Relaxed surfaces of Mn2B2H (I41/amd)

Miller indices refer to the conventional cell with roughly a = 3.0 Å, c = 15.7 Å. A slab's termination, or an adsorbate's site, needn't be the most stable one. Unless it was free, the lattice is the bulk crystal's, which may come from another functional.

A (105) slab (20 B, 10 H and 20 Mn atoms, net moment 0.8 μB), relaxed in r2SCAN with the first 20 atoms held:
50
Lattice="3.0068 0 0 -1.5034 10.9492 0 0 0 24.7221" pbc="T T F"
B 2.255 3.873 10.534
H -0.752 6.002 10.477
H 2.255 0.011 11.023
B 2.255 2.14 10.966
B 0.752 7.098 11.512
Mn 0.752 9.302 11.525
Mn 0.752 0.637 11.615
Mn 0.752 3.311 12.072
Mn -0.752 5.596 12.161
B -0.752 7.799 12.174
B 2.255 1.808 12.721
H 2.255 3.937 12.663
B 2.255 0.076 13.152
H 0.752 8.896 13.21
B 0.752 5.034 13.699
Mn 0.752 7.238 13.712
Mn -0.752 9.522 13.801
Mn 0.752 1.247 14.258
Mn 2.255 3.531 14.347
B -0.752 5.735 14.36
H -0.752 8.187 6.871
B 2.255 0.174 7.082
B 0.752 0.825 7.069
Mn 2.255 2.388 7.163
Mn 0.752 4.724 7.272
Mn -0.752 9.708 7.742
Mn 0.752 7.408 7.764
B -0.752 5.95 8.382
H 2.255 1.983 8.839
B 2.255 4.201 8.757
B 0.752 9.098 9.249
Mn 2.255 0.361 9.33
Mn 0.752 2.708 9.46
Mn 0.752 5.361 9.922
B -0.752 9.827 9.937
Mn -0.752 7.659 9.969
H 2.255 1.928 14.861
B 0.752 10.679 14.927
B 0.752 8.906 15.258
Mn 0.752 5.168 15.913
Mn -0.752 7.437 15.867
B 0.752 3.053 16.419
Mn 2.255 1.493 16.542
B 2.255 3.731 16.51
Mn -0.752 10.053 16.533
B 0.752 8.418 16.89
B 0.752 6.802 17.401
H 0.752 10.87 17.422
H 0.752 5.514 17.523
H 0.752 6.95 18.603

A (107) slab (24 B, 12 H and 24 Mn atoms), relaxed in r2SCAN:
60
Lattice="3.0068 0 0 -1.5034 13.1958 0 0 0 24.2702" pbc="T T F"
H -0.752 8.623 6.456
H 2.255 2.279 6.931
B 0.752 11.638 7.127
Mn 0.752 7.751 7.239
B -0.752 12.276 7.254
Mn -0.752 10.096 7.498
Mn 2.255 0.608 7.586
B 2.255 6.275 7.663
B 2.255 4.604 7.754
Mn 0.752 2.942 7.928
B 0.752 9.247 8.933
Mn 0.752 5.462 8.99
H 0.752 13.1 9.158
B 2.255 3.874 9.337
Mn -0.752 7.722 9.447
Mn 0.752 11.416 9.363
B 2.255 2.106 9.461
H 2.255 6.031 9.646
B -0.752 9.85 9.721
Mn 0.752 0.536 9.889
Mn 0.752 3.074 10.758
B 0.752 6.915 10.834
H 0.752 10.795 10.967
B 2.255 1.496 11.156
Mn 0.752 9.092 11.216
Mn 2.255 5.322 11.255
B 0.752 12.92 11.301
H 2.255 3.606 11.449
B -0.752 7.499 11.605
Mn -0.752 11.333 11.672
Mn 0.752 0.686 12.597
B 0.752 4.52 12.665
H 0.752 8.413 12.821
Mn 0.752 6.697 13.014
B 0.752 12.295 12.969
Mn 2.255 2.927 13.054
B 0.752 10.523 13.114
H 2.255 1.224 13.303
B 2.255 5.104 13.435
Mn -0.752 8.945 13.512
Mn -0.752 11.483 14.381
B 0.752 2.169 14.549
H 0.752 5.988 14.624
Mn 0.752 4.297 14.823
B 0.752 9.913 14.809
Mn 2.255 0.603 14.906
B 0.752 8.145 14.933
H 0.752 12.115 15.112
B 2.255 2.772 15.336
Mn 2.255 6.557 15.279
Mn -0.752 9.077 16.342
B 0.752 7.415 16.515
B 0.752 5.744 16.607
Mn 0.752 11.41 16.684
Mn 0.752 1.923 16.772
Mn 2.255 4.268 17.031
B -0.752 12.938 17.015
B 2.255 0.38 17.143
H 0.752 9.74 17.339
H 0.752 3.396 17.813

A (001) slab (8 B, 4 H and 8 Mn atoms, net moment 1.8 μB), relaxed in r2SCAN with the first 8 atoms held:
20
Lattice="3.0068 0 0 0 3.0068 0 0 0 29.3412" pbc="T T F"
Mn 0 2.255 11.982
B 1.503 0.752 12.629
B 1.503 2.255 13.593
Mn 0 0.752 14.24
H 1.503 0.752 15.101
Mn 1.503 2.255 15.962
B 0 0.752 16.61
B 1.503 0.752 17.573
H 0 2.255 6.869
Mn 0 0.752 7.905
B 1.503 2.255 8.661
B 0 2.255 9.558
Mn 1.503 0.752 10.257
H 1.503 2.255 11.111
Mn 0 2.255 18.219
H 0 0.752 19.095
Mn 1.503 0.752 19.948
B 0 2.255 20.634
B 0 0.752 21.615
Mn 1.503 2.255 22.227

A (103) slab (16 B, 8 H and 16 Mn atoms, net moment 0.2 μB), relaxed in r2SCAN with the first 16 atoms held:
40
Lattice="3.0068 0 0 -1.5034 9.15 0 0 0 24.5655" pbc="T T F"
H 0.752 0.25 10.321
Mn 2.255 3.705 10.55
Mn 2.255 0.999 10.745
H 0.752 4.454 10.975
Mn -0.752 7.909 11.204
B 0.752 2.401 11.539
B -0.752 5.767 11.718
B 0.752 6.605 12.193
B 0.752 0.821 12.372
Mn 0.752 4.462 12.707
H -0.752 7.917 12.937
Mn 2.255 2.223 13.166
Mn 0.752 8.667 13.361
H 0.752 2.972 13.591
Mn -0.752 6.427 13.82
B 0.752 0.918 14.155
H 0.752 3.7 6.054
B 0.752 4.104 7.18
H 0.752 1.449 7.332
Mn 0.752 7.248 7.351
Mn 2.255 2.411 8.071
Mn -0.752 5.167 8.157
Mn 0.752 0.217 8.593
B 0.752 3.895 8.893
B -0.752 7.187 9.011
B 0.752 8.04 9.48
B 0.752 2.287 9.736
Mn 0.752 5.967 10.105
B 2.255 4.306 14.357
B 0.752 5.154 14.883
B -0.752 8.474 15.02
Mn 0.752 2.94 15.265
Mn 2.255 0.799 15.754
Mn 0.752 7.16 15.95
Mn -0.752 4.856 16.483
B -0.752 8.649 16.708
B 2.255 2.785 16.95
H -0.752 6.547 16.939
B 0.752 3.389 17.282
H -0.752 8.793 17.888

A (105) slab (40 B, 20 H and 40 Mn atoms, net moment 0.1 μB), relaxed in r2SCAN:
100
Lattice="6.0136 0 0 -1.5034 10.9492 0 0 0 25.7577" pbc="T T F"
H -1.123 8.211 6.106
B -0.853 7.886 7.223
H 5.222 3.969 7.287
H 0.183 8.673 7.546
B 3.768 0.738 7.81
B -0.767 6.367 7.837
H 2.326 8.11 7.964
B 2.251 0.177 8.094
B 5.281 0.179 8.098
Mn 5.23 2.356 8.141
Mn 2.316 2.354 8.292
Mn 0.634 4.71 8.272
Mn 3.871 4.718 8.31
B 0.767 0.863 8.4
Mn -0.758 9.637 8.716
Mn 2.278 9.709 8.743
Mn 0.814 7.401 8.777
Mn 3.699 7.389 8.853
B 2.248 5.938 9.375
B -0.749 5.988 9.501
H 3.29 1.524 9.582
B 2.252 4.174 9.735
H 5.184 2.02 9.861
B 5.259 4.206 9.891
Mn 2.21 0.409 10.328
Mn 5.316 0.372 10.312
B 0.759 9.094 10.25
B 3.754 9.08 10.252
Mn 0.735 2.701 10.453
Mn 3.768 2.761 10.536
B -0.748 9.81 10.93
B 2.257 9.837 10.926
Mn 0.763 5.353 10.958
Mn 3.742 5.366 10.973
Mn -0.744 7.655 11.002
Mn 2.246 7.665 11.002
B 2.24 3.857 11.542
H -0.746 6.012 11.526
H 2.245 6.018 11.486
B 5.272 3.867 11.618
B 2.245 2.131 11.94
H 2.255 0.006 11.996
H 5.258 0.002 12.007
B 5.262 2.142 12.02
B 0.749 7.099 12.536
B 3.755 7.102 12.535
Mn 0.75 9.304 12.518
Mn 3.756 9.303 12.52
Mn 0.745 0.639 12.619
Mn 3.764 0.648 12.598
Mn 0.755 3.308 13.115
Mn 3.75 3.301 13.135
Mn -0.754 5.594 13.221
Mn 2.255 5.598 13.207
B -0.754 7.8 13.202
B 2.25 7.799 13.197
B 2.25 1.808 13.712
H 5.254 3.941 13.737
H 2.25 3.953 13.721
B 5.268 1.817 13.793
B 2.237 0.082 14.115
B 5.267 0.091 14.191
H 0.74 8.889 14.209
H 3.759 8.882 14.245
Mn 0.756 7.244 14.734
Mn 3.752 7.236 14.728
B 0.755 5.088 14.804
B 3.758 5.064 14.807
Mn -0.77 9.548 14.775
Mn 2.265 9.53 14.762
Mn 3.741 1.192 15.197
Mn 0.758 1.248 15.281
Mn 5.315 3.54 15.404
Mn 2.213 3.579 15.417
B -0.76 5.811 15.484
B 2.259 5.814 15.478
B 0.747 10.692 15.842
H 2.32 1.929 15.872
B 3.745 10.725 16
H 4.225 2.434 16.146
B 0.749 8.91 16.232
B 3.745 8.962 16.358
Mn -0.817 7.512 16.88
Mn 3.773 5.189 16.988
Mn 0.729 5.263 17.016
Mn 2.311 7.496 16.956
B 0.718 3.089 17.337
Mn 5.185 1.599 17.448
Mn -0.655 10.18 17.447
Mn 2.122 10.187 17.439
Mn 2.264 1.589 17.59
B 2.224 3.763 17.614
B 5.253 3.787 17.659
H 3.825 6.789 17.767
B 3.73 3.211 17.919
B 0.737 8.53 17.897
H 1.681 6.223 18.182
H 0.737 10.93 18.449
B 0.643 7.009 18.508
H 0.378 6.685 19.626
